Relaxed structures: Pd7Cu2

The amount of Zn in Pd7Cu2 was varied, by putting it in place of one Cu atom in cells of 27 and 18 atoms. In each cell the atoms and the lattice relaxed.

Pd7Cu2 (P-31m), relaxed in PBEsol (our DFT code):
{"group": "P-31m", "cell": {"a": 4.684, "c": 6.598}, "sites": [["Cu", "2c", "1/3", "2/3", 0], ["Pd", "1a", 0, 0, 0], ["Pd", "6k", 0, 0.3359, 0.3266]]}

Pd7Cu2 (P-31m), relaxed in r2SCAN+D3(BJ)-ATM (our DFT code):
{"group": "P-31m", "cell": {"a": 4.71, "c": 6.622}, "sites": [["Cu", "2c", "1/3", "2/3", 0], ["Pd", "1a", 0, 0, 0], ["Pd", "6k", 0, 0.3364, 0.3259]]}

Pd7Cu2 (P-31m), relaxed in HSE06 (our DFT code):
{"group": "P-31m", "cell": {"a": 4.735, "c": 6.654}, "sites": [["Cu", "2c", "1/3", "2/3", 0], ["Pd", "1a", 0, 0, 0], ["Pd", "6k", 0, 0.3362, 0.3263]]}

Pd7Cu2 (P-31m), relaxed in rev-vdW-DF2 (CP2K):
{"group": "P-31m", "cell": {"a": 4.753, "c": 6.683}, "sites": [["Cu", "2c", "1/3", "2/3", 0], ["Pd", "1a", 0, 0, 0], ["Pd", "6k", 0, 0.3358, 0.3268]]}

Zn substituting for Cu in Pd7Cu2 (P-31m), 16.7% Zn, relaxed in r2SCAN (our DFT code):
{"group": "R32", "cell": {"a": 8.199, "c": 19.885}, "sites": [["Cu", "6c", 0, 0, 0.1668], ["Cu", "9e", 0, 0.3371, 0.5], ["Pd", "9e", 0, 0.6674, 0.5], ["Pd", "18f", 0.1086, 0.2216, 0.3915], ["Pd", "18f", 0.1091, 0.2211, 0.0581], ["Pd", "18f", 0.1098, 0.2212, 0.7246], ["Zn", "3b", 0, 0, 0.5]]}

Zn substituting for Cu in Pd7Cu2 (P-31m), 16.7% Zn, relaxed in PBEsol (our DFT code):
{"group": "R32", "cell": {"a": 8.13, "c": 19.774}, "sites": [["Cu", "6c", 0, 0, 0.1668], ["Cu", "9e", 0, 0.3368, 0.5], ["Pd", "9e", 0, 0.6671, 0.5], ["Pd", "18f", 0.1091, 0.2218, 0.3912], ["Pd", "18f", 0.1094, 0.2213, 0.0578], ["Pd", "18f", 0.11, 0.2213, 0.7244], ["Zn", "3b", 0, 0, 0.5]]}

Zn substituting for Cu in Pd7Cu2 (P-31m), 16.7% Zn, relaxed in r2SCAN+D3(BJ)-ATM (our DFT code):
{"group": "R32", "cell": {"a": 8.177, "c": 19.83}, "sites": [["Cu", "6c", 0, 0, 0.1668], ["Cu", "9e", 0, 0.337, 0.5], ["Pd", "9e", 0, 0.6673, 0.5], ["Pd", "18f", 0.1086, 0.2216, 0.3915], ["Pd", "18f", 0.1091, 0.2211, 0.0581], ["Pd", "18f", 0.1098, 0.2212, 0.7246], ["Zn", "3b", 0, 0, 0.5]]}

Zn substituting for Cu in Pd7Cu2 (P-31m), 16.7% Zn, relaxed in HSE06 (our DFT code):
{"group": "R32", "cell": {"a": 8.224, "c": 19.9}, "sites": [["Cu", "6c", 0, 0, 0.1668], ["Cu", "9e", 0, 0.3374, 0.5], ["Pd", "9e", 0, 0.6679, 0.5], ["Pd", "18f", 0.1084, 0.2215, 0.3915], ["Pd", "18f", 0.1092, 0.2211, 0.0579], ["Pd", "18f", 0.1102, 0.2213, 0.7244], ["Zn", "3b", 0, 0, 0.5]]}

Zn substituting for Cu in Pd7Cu2 (P-31m), 25% Zn, relaxed in r2SCAN (our DFT code):
{"group": "P312", "cell": {"a": 4.738, "c": 13.261}, "sites": [["Cu", "1d", "1/3", "2/3", 0.5], ["Cu", "1e", "2/3", "1/3", 0], ["Cu", "1f", "2/3", "1/3", 0.5], ["Pd", "1a", 0, 0, 0], ["Pd", "1b", 0, 0, 0.5], ["Pd", "6l", 0.3365, 0.0001, 0.6627], ["Pd", "6l", 0.3367, 0.0002, 0.163], ["Zn", "1c", "1/3", "2/3", 0]]}

Zn substituting for Cu in Pd7Cu2 (P-31m), 25% Zn, relaxed in PBEsol (our DFT code):
{"group": "P312", "cell": {"a": 4.698, "c": 13.188}, "sites": [["Cu", "1d", "1/3", "2/3", 0.5], ["Cu", "1e", "2/3", "1/3", 0], ["Cu", "1f", "2/3", "1/3", 0.5], ["Pd", "1a", 0, 0, 0], ["Pd", "1b", 0, 0, 0.5], ["Pd", "6l", 0.336, 0.0001, 0.663], ["Pd", "6l", 0.336, 0.0004, 0.1636], ["Zn", "1c", "1/3", "2/3", 0]]}

Zn substituting for Cu in Pd7Cu2 (P-31m), 25% Zn, relaxed in r2SCAN+D3(BJ)-ATM (our DFT code):
{"group": "P312", "cell": {"a": 4.725, "c": 13.225}, "sites": [["Cu", "1d", "1/3", "2/3", 0.5], ["Cu", "1e", "2/3", "1/3", 0], ["Cu", "1f", "2/3", "1/3", 0.5], ["Pd", "1a", 0, 0, 0], ["Pd", "1b", 0, 0, 0.5], ["Pd", "6l", 0.3365, 0.0001, 0.6627], ["Pd", "6l", 0.3366, 0.0002, 0.1631], ["Zn", "1c", "1/3", "2/3", 0]]}

Zn substituting for Cu in Pd7Cu2 (P-31m), 25% Zn, relaxed in HSE06 (our DFT code):
{"group": "P312", "cell": {"a": 4.755, "c": 13.259}, "sites": [["Cu", "1d", "1/3", "2/3", 0.5], ["Cu", "1e", "2/3", "1/3", 0], ["Cu", "1f", "2/3", "1/3", 0.5], ["Pd", "1a", 0, 0, 0], ["Pd", "1b", 0, 0, 0.5], ["Pd", "6l", 0.0001, 0.3371, 0.163], ["Pd", "6l", 0.3361, 0.0001, 0.6631], ["Zn", "1c", "1/3", "2/3", 0]]}

Zn substituting for Cu in Pd7Cu2 (P-31m), 25% Zn, relaxed in rev-vdW-DF2 (CP2K):
{"group": "P312", "cell": {"a": 4.766, "c": 13.362}, "sites": [["Cu", "1d", "1/3", "2/3", 0.5], ["Cu", "1e", "2/3", "1/3", 0], ["Cu", "1f", "2/3", "1/3", 0.5], ["Pd", "1a", 0, 0, 0], ["Pd", "1b", 0, 0, 0.5], ["Pd", "6l", 0.3359, 0, 0.6632], ["Pd", "6l", 0.336, 0.0003, 0.1636], ["Zn", "1c", "1/3", "2/3", 0]]}
